Relaxed surfaces of Ac2O2Se (P-3m1)

Miller indices refer to the conventional cell with roughly a = 4.2 Å, c = 7.4 Å. A slab's termination, or an adsorbate's site, needn't be the most stable one. Unless it was free, the lattice is the bulk crystal's, which may come from another functional.

A (01-11) slab (10 Ac, 10 O and 5 Se atoms), relaxed in r2SCAN+rVV10:
25
Lattice="4.2265 0 0 -2.1132 8.2523 0 0 0 30.8253" pbc="T T F"
O 2.114 4.618 8.207
Se 0 0.007 8.708
Ac 0 5.729 8.715
Ac 2.113 2.424 9.124
O 0 3.502 9.917
O 0 6.286 11.149
Ac 2.113 7.427 11.923
Se 2.113 1.618 12.149
Ac 0 4.067 12.321
O 2.113 5.217 13.083
O 2.113 7.922 14.445
Ac 2.113 0.791 15.26
Se 0 3.247 15.413
Ac 2.113 5.703 15.566
O 0 6.825 16.38
O 2.113 1.277 17.742
Ac 0 2.427 18.504
Se 2.113 4.876 18.676
Ac 0 7.319 18.903
O 0 0.208 19.676
O 0 2.992 20.909
Ac 2.113 4.07 21.702
Ac 0 0.764 22.11
Se 0 6.487 22.117
O 2.113 1.876 22.618
